Relaxed structures from a DFT study of the reaction B-N + HF → B-F + H-N of one molecule with one B-N bond in amorphous SiBCN with 8% H (modelled as Si28B24N54C8H10)

They can include metastable forms, forms that only their symmetry keeps from distorting, and reference structures, such as a clean host or a free molecule. Many lattices were held, and may come from another functional. Learned potentials proposed many of the starting structures, and made any amorphous part.

A cell of the film after the reaction (24 B, 8 C, 1 F, 11 H, 54 N and 28 Si atoms), relaxed in r2SCAN+rVV10:
126
Lattice="10.8446 0.0363 -0.2325 0.0377 11.1321 0.0623 -0.2344 0.0622 10.9848" pbc="T T T"
N 6.267 0.474 0.061
N 4.603 4.088 0.109
H 8.779 0.977 0.181
N 8.042 6.862 0.155
B 2.207 7.253 0.243
N 4.09 1.286 0.388
Si 3.403 2.849 0.368
C 7.367 4.077 0.542
N 3.629 7.693 0.484
N 8.398 1.843 0.553
H 0.212 7.732 0.736
B 5.835 4.571 0.855
N 1.166 8.06 0.886
C 1.326 11.111 1.021
B 6.241 9.034 1.282
Si 5.265 0.39 1.449
N 5.767 5.736 1.736
Si 7.297 6.709 1.673
N 5.101 9.819 1.741
Si 1.222 9.474 1.924
N 2.646 2.647 2.002
B 8.113 4.288 2
Si 1.589 1.299 2.102
Si 3.945 8.534 2.059
Si 7.791 1.668 2.17
N 6.987 8.294 2.273
N 8.616 0.266 2.584
N 6.124 1.213 2.648
N 8.25 5.633 2.557
N 2.676 9.348 2.814
N 8.399 3.163 2.892
H 2.704 5.225 2.936
H 8.063 10.631 2.957
N -0.002 9.665 3.102
Si 10.149 0.111 3.242
Si 4.91 5.755 3.217
N 0.382 1.476 3.298
N 4.411 7.393 3.333
N 3.519 4.775 3.356
Si 3.297 3.091 3.599
B 6.736 8.347 3.708
Si 5.375 0.905 4.224
Si 7.682 5.779 4.157
B 2.827 9.976 4.171
C 3.645 0.13 4.45
N 6.053 5.122 4.426
B 0.666 2.328 4.466
N 4.733 2.583 4.485
N 7.42 7.411 4.521
N 5.725 9.06 4.502
Si 8.792 3.328 4.609
B 4.654 8.116 4.596
N 2.061 2.639 4.753
Si 0.081 9.254 4.83
N 8.891 5.014 5.026
H 10.538 7.035 5.06
C 10.025 10.88 5.058
N 10.423 2.726 5.224
N 10.105 7.941 5.221
N 7.328 2.807 5.337
Si 5.824 3.657 5.321
C 1.838 9.125 5.281
N 6.737 11.129 5.287
H 3.374 5.335 5.423
F 0.849 5.625 5.526
H 7.011 7.442 5.455
B 6.101 9.863 5.63
Si 2.797 1.297 5.735
H 2.656 3.936 5.822
N 3.977 7.892 5.827
Si 8.42 10.85 5.853
B 2.518 7.883 5.997
H 7.39 2.143 6.095
N 2.973 4.841 6.231
B 9.114 7.98 6.225
N 1.416 0.381 6.311
Si 10.575 0.984 6.343
B 8.958 5.341 6.416
B 2.042 10.171 6.397
N 8.479 9.25 6.607
B 1.668 5.609 6.705
N 8.774 6.688 6.934
N 8.857 0.922 6.978
N 5.165 3.821 6.985
N 5.904 9.401 7.047
N 2.177 6.972 7.137
Si -0.131 3.536 7.216
N 9.14 4.138 7.248
B 3.979 4.598 7.327
Si 4.355 8.772 7.288
N 3.121 9.977 7.333
H 5.727 0.605 7.546
C 3.425 1.82 7.512
B 4.941 2.442 7.489
N 6.071 1.56 7.648
N 0.985 4.73 7.774
N 0.303 2.082 7.906
Si 7.433 9.309 7.912
Si 7.722 1.299 8.238
B 3.204 6.743 8.161
Si 3.307 0.128 8.324
B 8.207 6.655 8.25
B 8.385 4.05 8.47
Si 1.835 2.082 8.662
C 3.538 5.234 8.682
N 4.06 7.813 8.666
N 7.987 5.368 8.921
N 7.726 7.9 8.866
N 7.522 10.74 8.927
N 8.028 2.8 9.192
Si 1.877 4.834 9.293
N 1.932 0.453 9.357
N 4.647 10.987 9.378
B 4.448 5.062 9.943
N 2.014 3.205 10.01
Si 6.192 10.454 9.959
N 5.5 6.05 10.077
B 7.336 7.944 10.249
Si 4.713 7.627 10.25
B 4.742 0.775 10.403
Si 7.142 5.557 10.357
N 1.476 6.132 10.442
H 0.457 6.14 10.541
B 1.554 0.204 10.622
B 7.735 2.91 10.665
C 6.135 8.8 10.714

A cell of the film with the gas or its products, at a minimum along the reaction's path (24 B, 8 C, 1 F, 11 H, 54 N and 28 Si atoms), relaxed in r2SCAN+rVV10:
126
Lattice="10.8707 -0.2289 -0.0519 -0.2231 10.5665 0.1916 -0.0563 0.1841 11.2328" pbc="T T T"
H 7.173 0.117 0.084
N 10.834 -0.005 0.311
Si 5.022 7.077 0.43
N 2.266 1.006 0.604
N 3.318 4.3 0.601
H 2.543 3.657 0.701
Si 8.514 2.116 0.79
B 0.882 1.192 0.949
N 9.234 3.65 0.853
N 6.718 7.336 0.964
N 8.741 8.873 1.045
B 9.389 10.203 1.161
Si 5.708 2.975 1.51
N 3.89 6.802 1.626
N 9.031 0.72 1.695
N 6.995 1.925 1.655
N 4.211 10.117 1.681
Si 3.301 0.81 1.951
N 0.628 2.093 2.022
Si 3.948 5.101 2.02
B 9.343 4.254 2.166
Si 7.124 5.935 2.195
Si 7.609 8.421 2.312
C 5.812 4.597 2.443
N 4.356 2.164 2.484
N 8.722 5.463 2.542
Si 7.656 0.798 2.738
N 6.783 9.776 2.876
B 0.51 3.138 3.011
B 0.672 1.07 3.108
Si 5.082 9.642 3.107
N 10.078 3.516 3.177
Si 3.245 7.146 3.167
N 2.839 5.378 3.342
H 0.94 7.506 3.277
C 2.091 0.47 3.401
N 1.812 7.999 3.484
C 7.391 7.173 3.606
N 4.572 8.158 3.778
N 10.518 0.868 4.061
B 8.546 6.076 4.084
N 5.237 0.203 4.178
N 7.938 1.744 4.176
Si 4.781 1.813 4.175
B 2.352 1.837 4.298
Si 9.538 2.337 4.274
C 1.516 3.132 4.272
B 2.521 4.372 4.418
Si 6.254 4.485 4.403
Si 1.619 9.382 4.467
Si 5.869 7.383 4.609
N 9.783 6.597 4.841
N 5.25 5.816 4.862
N 7.853 4.967 4.956
H 10.427 5.811 4.974
N -0.004 9.457 5.121
B 0.141 0.299 5.245
N 3.427 1.752 5.271
C 5.796 2.871 5.262
H 5.09 10.303 5.278
B 7.126 1.992 5.385
N 3.301 4.48 5.6
B 4.068 5.733 5.648
B 0.691 2.537 5.66
N 10.199 2.799 5.818
Si 10.209 7.881 5.91
N 2.57 9.36 5.909
N 6.123 8.045 6.233
Si 2.879 0.441 6.266
C 1.012 1.097 6.378
B 7.97 5.12 6.425
Si 4.335 3.436 6.481
N 7.782 1.414 6.559
B 7.519 7.679 6.584
C 3.727 6.745 6.743
N 8.686 8.541 6.692
N 0.708 7.549 6.958
Si 2.417 7.987 7.006
Si 9.105 2.516 7.068
B 5.068 7.484 7.055
N 7.676 6.357 7.186
N 8.14 3.93 7.278
N 5.254 4.658 7.423
H 0.527 6.676 7.463
N 3.982 0.201 7.579
B 7.245 1.119 7.863
N 3.582 2.753 7.92
Si 0.399 0.724 8.131
Si 6.64 3.954 8.14
B 4.316 5.709 8.064
Si 8.623 9.234 8.302
Si 4.596 1.5 8.53
N 9.977 1.753 8.488
N 5.224 7.123 8.527
N 8.057 0.143 8.597
C 6.313 2.136 8.619
N 2.98 8.581 8.612
N 10.231 9.593 8.683
B 2.792 10.039 8.669
Si 7.01 6.637 8.783
H 0.006 9.04 8.836
B 2.981 3.659 8.9
N 1.868 0.281 9.038
H 10.449 3.273 9.131
N 3.429 5.024 9.187
B 4.197 8.084 9.241
B 8.804 1.227 9.287
F 10.567 4.202 9.397
N 6.982 5.07 9.491
N 7.814 8.06 9.451
N 2.092 2.943 9.776
N 4.221 0.864 10.124
B 6.75 2.413 10.104
Si 2.544 1.332 10.206
N 8.114 1.969 10.365
H 1.534 3.503 10.412
B 6.025 4.753 10.519
B 3.761 5.079 10.603
N 4.485 8.513 10.594
N 5.055 5.748 10.937
N 5.944 3.374 10.975
Si 7.465 8.689 11.048
Si 4.705 10.137 11.242
N 6.403 10.055 11.151
H 0.123 10.276 11.19
H 9.021 4.407 11.257

A cell of the film with the gas or its products, at a minimum along the reaction's path (24 B, 8 C, 1 F, 11 H, 54 N and 28 Si atoms), relaxed in r2SCAN+rVV10:
126
Lattice="10.8707 -0.2289 -0.0519 -0.2231 10.5665 0.1916 -0.0563 0.1841 11.2328" pbc="T T T"
H 9.029 4.242 0.047
H 7.172 0.114 0.114
N 10.846 -0.02 0.328
Si 5.02 7.079 0.44
N 2.272 1.015 0.607
N 3.323 4.293 0.605
H 2.564 3.631 0.7
Si 8.523 2.112 0.788
N 9.246 3.652 0.851
B 0.887 1.186 0.957
N 6.717 7.334 0.98
N 8.743 8.867 1.057
B 9.396 10.194 1.171
Si 5.713 2.972 1.519
N 3.885 6.797 1.631
N 9.036 0.717 1.697
N 7.004 1.926 1.658
N 4.213 10.116 1.687
Si 3.303 0.809 1.956
N 0.629 2.086 2.029
Si 3.948 5.096 2.026
B 9.348 4.246 2.174
Si 7.123 5.931 2.209
Si 7.613 8.416 2.327
N 4.362 2.16 2.491
C 5.812 4.594 2.454
N 8.717 5.448 2.559
Si 7.663 0.798 2.743
N 6.789 9.774 2.885
B 0.517 3.131 3.017
B 0.674 1.063 3.116
Si 5.086 9.64 3.112
N 10.085 3.509 3.182
Si 3.246 7.141 3.173
H 0.942 7.499 3.287
C 2.094 0.463 3.407
N 2.842 5.372 3.35
N 1.813 7.991 3.495
C 7.395 7.165 3.622
N 4.576 8.153 3.779
N 10.52 0.862 4.069
B 8.548 6.062 4.102
N 5.24 0.198 4.185
N 7.944 1.745 4.18
Si 4.784 1.807 4.184
B 2.356 1.829 4.306
Si 9.546 2.333 4.285
C 1.524 3.125 4.277
B 2.526 4.365 4.426
Si 6.248 4.481 4.413
Si 1.621 9.375 4.476
Si 5.868 7.382 4.618
N 5.25 5.816 4.874
N 9.78 6.581 4.865
N 7.848 4.947 4.98
H 10.427 5.799 5.002
N -0.004 9.448 5.124
B 0.146 0.29 5.252
N 3.431 1.745 5.28
C 5.796 2.869 5.269
H 5.093 10.297 5.285
B 7.136 2.005 5.388
N 3.305 4.477 5.61
B 0.702 2.529 5.668
B 4.066 5.732 5.657
N 10.214 2.801 5.824
Si 10.211 7.876 5.924
N 2.573 9.352 5.917
N 6.117 8.052 6.24
Si 2.879 0.433 6.275
C 1.017 1.086 6.384
B 7.973 5.127 6.44
Si 4.339 3.433 6.49
N 7.795 1.462 6.569
B 7.513 7.684 6.588
N 8.683 8.538 6.698
C 3.726 6.743 6.751
N 0.702 7.554 6.979
Si 2.41 7.983 7.018
Si 9.155 2.501 7.1
B 5.062 7.488 7.061
N 7.662 6.359 7.192
N 8.23 3.973 7.369
N 5.267 4.655 7.431
H 0.489 6.722 7.542
N 3.981 0.199 7.591
B 7.245 1.133 7.862
N 3.584 2.755 7.93
Si 0.386 0.715 8.141
B 4.322 5.711 8.07
Si 6.649 3.961 8.16
Si 8.616 9.234 8.309
H 9.358 4.787 8.374
Si 4.598 1.501 8.538
N 9.972 1.698 8.472
N 5.22 7.123 8.534
N 8.03 0.137 8.591
C 6.317 2.147 8.622
N 2.978 8.579 8.621
N 10.225 9.579 8.699
B 2.787 10.037 8.68
F 10.099 5.219 8.833
Si 7.001 6.649 8.796
B 2.978 3.663 8.905
H -0.012 9.016 8.853
N 1.865 0.278 9.047
N 3.434 5.026 9.193
B 8.807 1.214 9.28
B 4.194 8.085 9.25
N 6.984 5.081 9.506
N 7.805 8.065 9.461
N 2.079 2.952 9.773
N 4.222 0.873 10.133
B 6.758 2.413 10.11
Si 2.539 1.338 10.205
N 8.119 1.963 10.364
H 1.516 3.498 10.416
B 6.027 4.757 10.533
B 3.765 5.077 10.609
N 4.488 8.516 10.601
N 5.056 5.751 10.946
N 5.953 3.377 10.984
Si 7.464 8.689 11.061
Si 4.706 10.141 11.248
N 6.405 10.057 11.167
H 0.132 10.264 11.202

A cell of the film after the reaction (24 B, 8 C, 1 F, 11 H, 54 N and 28 Si atoms), relaxed in r2SCAN+rVV10:
126
Lattice="10.8707 -0.2289 -0.0519 -0.2231 10.5665 0.1916 -0.0563 0.1841 11.2328" pbc="T T T"
H 7.145 0.135 0.089
H 8.926 4.254 0.082
N 10.826 0 0.34
Si 4.986 7.085 0.431
N 2.25 1.062 0.627
N 3.337 4.241 0.618
Si 8.492 2.119 0.797
H 2.617 3.549 0.791
N 9.224 3.659 0.858
B 0.857 1.211 0.979
N 6.683 7.353 0.977
N 8.713 8.885 1.047
B 9.368 10.209 1.173
Si 5.688 2.986 1.523
N 3.844 6.799 1.617
N 9.01 0.728 1.704
N 6.979 1.937 1.671
N 4.179 10.127 1.69
Si 3.284 0.823 1.977
N 0.599 2.112 2.043
Si 3.932 5.101 2.023
B 9.318 4.254 2.183
Si 7.094 5.944 2.212
Si 7.583 8.428 2.319
N 4.341 2.168 2.504
C 5.79 4.605 2.463
N 8.69 5.461 2.552
Si 7.636 0.807 2.754
N 6.759 9.786 2.879
B 0.485 3.15 3.04
B 0.645 1.078 3.125
Si 5.059 9.646 3.113
N 10.051 3.522 3.198
Si 3.216 7.144 3.166
N 2.814 5.381 3.338
H 0.916 7.511 3.305
C 2.064 0.475 3.41
N 1.791 8.003 3.502
C 7.374 7.183 3.618
N 4.553 8.155 3.77
N 10.489 0.868 4.071
B 8.523 6.076 4.097
N 5.212 0.201 4.188
N 7.918 1.743 4.198
Si 4.766 1.816 4.196
B 2.326 1.842 4.31
Si 9.517 2.34 4.3
C 1.494 3.139 4.295
B 2.51 4.374 4.42
Si 6.234 4.486 4.426
Si 1.602 9.388 4.483
Si 5.849 7.394 4.618
N 9.763 6.594 4.845
N 5.242 5.828 4.877
N 7.834 4.967 4.976
H 10.405 5.808 4.979
N -0.023 9.459 5.134
B 0.121 0.302 5.251
N 3.405 1.752 5.275
C 5.78 2.869 5.287
H 5.064 10.298 5.287
B 7.113 1.998 5.411
N 3.318 4.475 5.574
B 0.681 2.563 5.7
B 4.059 5.734 5.656
N 10.181 2.804 5.837
Si 10.188 7.879 5.913
N 2.556 9.373 5.924
N 6.092 8.053 6.246
Si 2.86 0.456 6.282
C 0.991 1.095 6.382
B 7.954 5.124 6.446
Si 4.298 3.432 6.503
N 7.774 1.435 6.589
B 7.489 7.684 6.591
N 8.659 8.542 6.694
C 3.701 6.74 6.756
N 0.693 7.533 6.943
Si 2.397 7.991 7.009
Si 9.114 2.527 7.11
B 5.038 7.483 7.066
N 7.644 6.364 7.199
N 8.14 3.944 7.316
H 0.564 6.6 7.348
N 5.224 4.655 7.448
N 3.957 0.236 7.61
F 1.558 4.273 7.795
B 7.219 1.129 7.882
N 3.484 2.776 7.931
Si 0.348 0.686 8.111
B 4.281 5.708 8.097
Si 6.619 3.963 8.156
Si 8.591 9.231 8.307
N 9.978 1.707 8.493
N 5.192 7.135 8.542
N 8.033 0.144 8.613
Si 4.538 1.576 8.55
C 6.28 2.146 8.636
B 2.633 3.84 8.636
N 2.947 8.605 8.616
N 10.211 9.553 8.685
B 2.769 10.063 8.672
Si 6.973 6.648 8.794
H -0.026 8.986 8.809
N 1.83 0.32 9.052
N 3.404 5.029 9.222
B 4.163 8.1 9.248
B 8.798 1.22 9.297
H 0.918 2.843 9.361
N 6.965 5.084 9.506
N 7.781 8.069 9.461
N 1.852 2.986 9.789
B 6.736 2.422 10.112
N 4.186 0.918 10.154
Si 2.516 1.323 10.233
N 8.102 1.974 10.37
B 6.01 4.763 10.536
H 1.65 3.591 10.586
B 3.761 5.043 10.595
N 4.452 8.534 10.601
N 5.944 3.384 10.993
N 5.038 5.748 10.96
Si 7.431 8.704 11.055
N 6.371 10.075 11.158
H 0.115 10.284 11.215
Si 4.675 10.158 11.253

A cell of the film with the gas or its products, at a minimum along the reaction's path (24 B, 8 C, 1 F, 11 H, 54 N and 28 Si atoms), relaxed in r2SCAN+rVV10:
126
Lattice="10.8707 -0.2289 -0.0519 -0.2231 10.5665 0.1916 -0.0563 0.1841 11.2328" pbc="T T T"
H 7.158 0.139 0.109
H 8.929 4.266 0.087
N 10.83 -0.001 0.333
Si 5.011 7.097 0.435
N 2.258 1.036 0.61
N 3.321 4.298 0.605
H 2.569 3.63 0.713
Si 8.509 2.13 0.806
N 9.222 3.679 0.87
B 0.873 1.207 0.961
N 6.702 7.352 0.976
N 8.729 8.884 1.062
B 9.38 10.214 1.177
Si 5.701 2.982 1.526
N 3.869 6.814 1.622
N 9.023 0.733 1.709
N 6.989 1.937 1.669
N 4.191 10.123 1.693
Si 3.288 0.821 1.959
N 0.613 2.104 2.033
Si 3.962 5.101 2.015
B 9.335 4.278 2.191
Si 7.112 5.948 2.211
Si 7.589 8.435 2.325
N 4.348 2.169 2.499
C 5.811 4.607 2.454
N 8.712 5.489 2.565
Si 7.65 0.814 2.758
N 6.769 9.792 2.885
B 0.508 3.149 3.027
H 0.962 7.66 3.02
B 0.649 1.076 3.116
Si 5.067 9.655 3.119
N 10.078 3.535 3.19
Si 3.261 7.124 3.177
N 2.878 5.361 3.337
C 2.064 0.45 3.393
C 7.352 7.19 3.613
N 1.772 7.909 3.594
N 4.547 8.169 3.792
N 10.503 0.888 4.075
B 8.495 6.118 4.122
N 5.238 0.211 4.192
Si 4.771 1.82 4.197
N 7.937 1.765 4.191
B 2.34 1.822 4.298
Si 9.536 2.365 4.297
C 1.522 3.12 4.278
Si 6.235 4.495 4.423
B 2.498 4.389 4.45
Si 1.589 9.384 4.496
H 1.261 6.535 4.64
Si 5.845 7.398 4.627
N 5.237 5.832 4.883
N 9.681 6.654 4.919
N 7.826 4.988 4.982
H 10.245 5.834 5.142
N -0.034 9.481 5.132
F 1.152 5.717 5.155
B 0.126 0.326 5.259
N 3.412 1.729 5.269
C 5.795 2.873 5.283
H 5.09 10.312 5.292
B 7.132 2.01 5.406
N 3.337 4.454 5.607
B 0.694 2.552 5.672
B 4.057 5.728 5.67
N 10.204 2.825 5.836
N 2.55 9.36 5.924
Si 10.148 7.943 5.954
N 6.089 8.064 6.248
Si 2.864 0.447 6.282
C 1.002 1.107 6.392
Si 4.358 3.452 6.507
B 7.956 5.146 6.451
N 7.79 1.452 6.582
B 7.487 7.712 6.608
N 8.637 8.596 6.724
C 3.693 6.75 6.758
N 0.648 7.638 7.029
Si 2.383 8.005 7.04
Si 9.132 2.542 7.11
B 5.034 7.499 7.067
N 7.656 6.389 7.209
N 8.159 3.967 7.316
N 5.26 4.68 7.449
H 0.474 6.735 7.48
N 3.967 0.21 7.596
B 7.239 1.149 7.877
N 3.583 2.767 7.935
Si 0.366 0.745 8.148
B 4.304 5.724 8.078
Si 6.648 3.978 8.165
Si 8.593 9.27 8.335
Si 4.592 1.512 8.544
N 9.96 1.735 8.485
N 5.199 7.14 8.54
N 8.023 0.166 8.625
C 6.306 2.162 8.634
N 2.959 8.597 8.634
N 10.206 9.609 8.715
B 2.771 10.057 8.688
Si 6.988 6.664 8.802
H -0.026 9.047 8.828
B 2.971 3.673 8.906
N 1.849 0.298 9.05
N 3.415 5.04 9.197
B 8.801 1.248 9.297
B 4.18 8.102 9.254
N 6.983 5.099 9.52
N 7.791 8.083 9.473
N 2.068 2.965 9.774
N 4.208 0.884 10.138
B 6.747 2.431 10.119
Si 2.528 1.353 10.208
N 8.109 1.991 10.381
H 1.535 3.512 10.44
B 6.02 4.772 10.54
B 3.756 5.086 10.609
N 4.476 8.534 10.603
N 5.043 5.764 10.948
N 5.941 3.393 10.992
Si 7.449 8.71 11.066
N 6.39 10.076 11.176
H 0.11 10.291 11.194
Si 4.692 10.157 11.254

A cell of the film after the reaction (24 B, 8 C, 1 F, 11 H, 54 N and 28 Si atoms), relaxed in r2SCAN+rVV10:
126
Lattice="10.8707 -0.2289 -0.0519 -0.2231 10.5665 0.1916 -0.0563 0.1841 11.2328" pbc="T T T"
H 7.158 0.144 0.133
H 8.939 4.274 0.101
N 10.834 0.013 0.351
Si 5.03 7.123 0.439
N 2.254 1.065 0.633
N 3.282 4.354 0.622
H 2.57 3.642 0.73
Si 8.508 2.134 0.813
N 9.227 3.68 0.88
B 0.868 1.221 0.988
N 6.713 7.36 0.983
N 8.733 8.897 1.073
B 9.386 10.225 1.193
Si 5.702 2.984 1.544
N 9.025 0.746 1.719
N 6.994 1.949 1.686
N 3.917 6.838 1.663
N 4.198 10.159 1.708
Si 3.281 0.848 1.983
Si 4.011 5.126 2.004
N 0.607 2.107 2.068
B 9.32 4.266 2.209
Si 7.115 5.962 2.225
Si 7.597 8.45 2.337
N 4.34 2.201 2.511
C 5.807 4.614 2.47
N 8.701 5.478 2.582
Si 7.658 0.831 2.776
H 1.903 5.453 2.754
N 6.784 9.81 2.902
B 0.649 1.073 3.149
B 0.477 3.129 3.078
Si 5.088 9.713 3.129
N 10.051 3.525 3.216
Si 3.28 7.26 3.175
N 2.777 5.396 3.301
C 2.078 0.485 3.429
H 0.947 7.509 3.374
N 1.812 8.042 3.485
C 7.354 7.2 3.622
N 4.565 8.241 3.811
N 10.478 0.856 4.089
B 8.501 6.116 4.134
N 5.254 0.264 4.2
N 7.923 1.772 4.212
Si 4.756 1.862 4.214
B 2.331 1.851 4.334
Si 9.526 2.344 4.324
C 1.466 3.097 4.342
Si 6.202 4.522 4.443
Si 1.609 9.408 4.502
Si 5.841 7.418 4.629
B 2.188 4.509 4.703
N 5.145 5.864 4.813
N 9.72 6.64 4.885
N 7.785 5.021 5.004
H 10.409 5.885 4.958
F 1.202 5.461 5.112
N -0.011 9.467 5.146
B 0.118 0.305 5.275
N 3.411 1.761 5.304
C 5.785 2.903 5.297
H 5.101 10.36 5.298
B 7.113 2.023 5.42
N 3.306 4.479 5.642
B 0.659 2.528 5.706
B 4.011 5.748 5.684
N 10.174 2.8 5.863
Si 10.179 7.91 5.942
N 2.561 9.379 5.94
Si 2.858 0.46 6.301
N 6.104 8.043 6.253
C 0.988 1.095 6.416
Si 4.328 3.467 6.503
B 7.947 5.15 6.471
N 7.759 1.448 6.596
B 7.504 7.702 6.618
N 8.657 8.579 6.72
C 3.699 6.769 6.779
N 0.671 7.595 7.006
Si 2.385 8.011 7.039
Si 9.104 2.533 7.132
B 5.043 7.503 7.081
N 7.669 6.389 7.238
N 8.142 3.963 7.328
N 5.254 4.7 7.439
H 0.529 6.652 7.379
N 3.956 0.224 7.62
B 7.218 1.146 7.894
N 3.578 2.786 7.952
B 4.301 5.741 8.082
Si 0.357 0.74 8.168
Si 6.629 3.983 8.171
Si 8.596 9.264 8.332
N 9.945 1.727 8.503
N 8.01 0.158 8.634
Si 4.579 1.528 8.56
N 5.203 7.158 8.557
N 2.951 8.606 8.647
C 6.294 2.168 8.653
N 10.204 9.601 8.73
B 2.761 10.065 8.706
Si 6.987 6.67 8.82
H -0.031 9.036 8.843
B 2.967 3.69 8.92
N 1.841 0.307 9.077
N 3.416 5.057 9.208
B 8.784 1.242 9.309
B 4.173 8.118 9.264
N 6.961 5.102 9.532
N 7.795 8.086 9.486
N 2.067 2.984 9.792
B 6.735 2.438 10.134
N 4.202 0.904 10.158
Si 2.52 1.369 10.228
N 8.095 1.992 10.393
H 1.526 3.528 10.454
B 6.006 4.777 10.556
B 3.741 5.114 10.618
N 4.469 8.552 10.617
N 5.927 3.401 11.013
N 5.034 5.775 10.979
Si 7.458 8.724 11.074
N 6.389 10.084 11.196
H 0.122 10.303 11.219
Si 4.69 10.178 11.268

A cell of the film with the gas or its products, at a minimum along the reaction's path (24 B, 8 C, 1 F, 11 H, 54 N and 28 Si atoms), relaxed in r2SCAN+rVV10:
126
Lattice="10.8446 0.0363 -0.2325 0.0377 11.1321 0.0623 -0.2344 0.0622 10.9848" pbc="T T T"
N 6.178 0.542 0.011
H 8.802 0.961 0.2
N 4.458 4.19 0.243
N 8.021 6.842 0.161
B 2.194 7.249 0.261
N 3.992 1.257 0.42
Si 3.345 2.861 0.405
N 3.617 7.699 0.493
N 8.391 1.815 0.568
C 7.336 4.059 0.56
H 0.2 7.732 0.742
B 5.763 4.62 0.892
N 1.154 8.058 0.896
C 1.244 11.105 1
B 6.253 9.042 1.299
Si 5.235 0.409 1.462
Si 7.297 6.709 1.69
N 5.109 9.831 1.742
N 5.77 5.773 1.78
Si 1.204 9.475 1.921
N 2.576 2.635 2.014
B 8.092 4.281 2.007
Si 1.515 1.298 2.074
Si 3.942 8.542 2.066
Si 7.79 1.663 2.19
N 6.998 8.3 2.286
N 8.591 0.25 2.617
N 6.12 1.218 2.643
N 8.253 5.625 2.567
H 2.743 5.171 2.784
N 2.672 9.381 2.793
N 8.395 3.158 2.897
H 8.015 10.659 3.047
N -0.017 9.63 3.106
Si 10.13 0.073 3.256
N 0.347 1.443 3.303
N 3.521 4.745 3.288
Si 4.885 5.757 3.255
N 4.38 7.401 3.347
Si 3.272 3.087 3.601
B 6.74 8.34 3.718
Si 5.369 0.901 4.225
Si 7.672 5.764 4.166
B 2.835 9.966 4.168
N 6.045 5.118 4.443
C 3.658 0.103 4.47
B 0.651 2.3 4.466
N 4.714 2.569 4.475
N 7.423 7.399 4.532
N 5.721 9.043 4.507
Si 8.776 3.314 4.614
B 4.647 8.102 4.61
N 2.044 2.604 4.747
Si 0.09 9.211 4.831
N 8.909 5.007 5.03
H 10.445 6.967 4.986
C 10.036 10.833 5.069
N 10.412 2.726 5.215
N 10.117 7.893 5.242
N 7.307 2.806 5.33
Si 5.787 3.653 5.331
C 1.847 9.075 5.268
N 6.771 11.096 5.26
H 6.998 7.424 5.459
B 6.109 9.85 5.622
Si 2.799 1.28 5.736
H 2.671 4.016 5.724
N 3.991 7.868 5.849
Si 8.435 10.816 5.86
B 2.543 7.842 6.001
H 7.333 2.144 6.096
B 9.11 7.943 6.244
N 1.419 0.342 6.307
N 2.936 4.846 6.258
Si 10.59 0.943 6.353
B 8.941 5.314 6.431
B 2.043 10.128 6.38
N 8.494 9.219 6.629
N 8.752 6.658 6.948
N 8.885 0.883 6.988
Si 10.7 3.556 6.969
N 5.123 3.772 6.974
B 1.883 5.556 6.95
N 5.909 9.406 7.047
N 2.165 6.98 7.185
H 5.797 0.546 7.342
N 9.123 4.11 7.254
B 3.934 4.595 7.268
Si 4.367 8.758 7.291
N 3.105 9.93 7.327
N 6.104 1.496 7.547
C 3.431 1.769 7.513
B 4.948 2.393 7.483
N 0.91 4.785 7.767
N 0.328 2.08 7.881
Si 7.431 9.289 7.923
Si 7.725 1.276 8.22
B 3.222 6.752 8.215
Si 3.268 0.085 8.306
B 8.178 6.626 8.263
B 8.376 4.022 8.482
Si 1.849 2.066 8.656
C 3.501 5.248 8.713
N 4.09 7.818 8.684
N 7.956 5.338 8.931
N 7.702 7.875 8.874
N 7.511 10.726 8.938
N 8.066 2.764 9.207
N 1.898 0.432 9.348
Si 1.845 4.832 9.334
N 4.566 10.899 9.407
F 5.386 2.802 9.609
N 1.978 3.191 10.011
B 4.372 5.078 10.011
Si 6.164 10.464 9.951
N 5.467 6.031 10.13
H 5.797 2.109 10.174
Si 4.715 7.629 10.28
B 7.328 7.933 10.261
B 4.575 0.678 10.422
Si 7.11 5.529 10.372
N 1.443 6.121 10.481
B 1.489 0.191 10.605
H 0.426 6.133 10.598
B 7.766 2.903 10.685
C 6.145 8.815 10.732
